Relaxed structures: Fm-3m BaF2(110) on F-43m ScNiBi(110)

1 cell of BaF2(110) on 1 of ScNiBi(110), with [1-10] along [1-10]; the film is strained by +0.7% and +0.7% in the plane and −0.5% along its normal. The learned potential PET-MAD placed the film on the substrate, for up to three pairs of terminations. DFT then relaxed up to 6 Å on each side of the interface, with the rest of the substrate held and the rest of the film rigid, and the same atoms of each slab alone.

The interface (9 Ba, 11 Bi, 18 F, 11 Ni and 11 Sc atoms), relaxed in r2SCAN+rVV10:
60
Lattice="4.3807 0 0 0 6.1952 0 0 0 56" pbc="T T F"
Bi 0.001 3.163 6.836
Sc 4.378 0.108 7.143
Ni 2.191 1.647 7.213
Sc 2.192 3.093 9.16
Ni 0 4.637 9.204
Bi 2.188 6.178 9.241
Sc 0 0.001 11.406
Ni 2.192 1.552 11.411
Bi 0 3.099 11.393
Bi 2.19 0 13.577
Sc 2.19 3.098 13.577
Ni 0 4.646 13.577
Sc 0 0 15.768
Ni 2.19 1.549 15.768
Bi 0 3.098 15.768
Bi 2.19 0 17.958
Sc 2.19 3.098 17.958
Ni 0 4.646 17.958
Sc 0 0 20.148
Ni 2.19 1.549 20.148
Bi 0 3.098 20.148
Bi 2.19 0 22.338
Sc 2.19 3.098 22.338
Ni 0 4.646 22.338
Sc 4.38 0.025 24.526
Ni 2.19 1.556 24.513
Bi 4.38 3.115 24.52
Sc 2.189 3.118 26.697
Ni 4.38 4.695 26.678
Bi 2.189 6.172 26.706
Ni 2.188 1.692 28.647
Sc 4.378 0.183 28.953
Bi 4.379 3.263 28.961
F 4.376 0.254 30.962
Ba 2.186 2.101 31.747
F 4.376 2.548 32.862
F 2.184 0.487 33.655
F 2.185 3.866 33.663
Ba 4.375 5.207 33.674
F 4.373 0.62 35.764
Ba 2.184 2.191 35.763
F 4.374 3.735 35.824
F 2.181 0.645 37.944
F 2.183 3.759 37.944
Ba 4.373 5.3 37.944
F 4.374 0.662 40.109
Ba 2.182 2.202 40.109
F 4.371 3.743 40.109
F 2.181 0.645 42.274
F 2.183 3.759 42.275
Ba 4.373 5.3 42.274
Ba 2.18 2.202 44.427
F 4.373 0.654 44.46
F 4.372 3.749 44.46
F 2.181 0.658 46.611
F 2.183 3.748 46.61
Ba 4.37 5.301 46.693
F 4.374 0.778 48.74
Ba 2.181 2.201 48.653
F 4.372 3.623 48.73

The strained slab of Fm-3m BaF2(110) alone (9 Ba and 18 F atoms), relaxed in r2SCAN+rVV10:
27
Lattice="4.3807 0 0 0 6.1952 0 0 0 30.72" pbc="T T F"
F 0.014 0.399 6.728
F 0.013 3.247 6.737
Ba 2.202 1.824 6.814
Ba 0.01 4.922 8.773
F 2.202 0.28 8.857
F 2.204 3.371 8.857
F 0.013 0.279 11.013
Ba 2.201 1.827 11.043
F 0.012 3.375 11.01
F 2.202 0.269 13.195
F 2.205 3.384 13.196
Ba 0.013 4.924 13.195
F 0.014 0.286 15.361
Ba 2.203 1.827 15.36
F 0.012 3.367 15.36
F 2.202 0.269 17.525
F 2.205 3.384 17.526
Ba 0.013 4.924 17.526
F 0.013 0.279 19.712
Ba 2.201 1.826 19.678
F 0.012 3.373 19.712
F 2.202 0.282 21.863
F 2.204 3.372 21.861
Ba 0.011 4.925 21.944
Ba 2.202 1.826 23.904
F 0.015 0.402 23.992
F 0.013 3.248 23.982
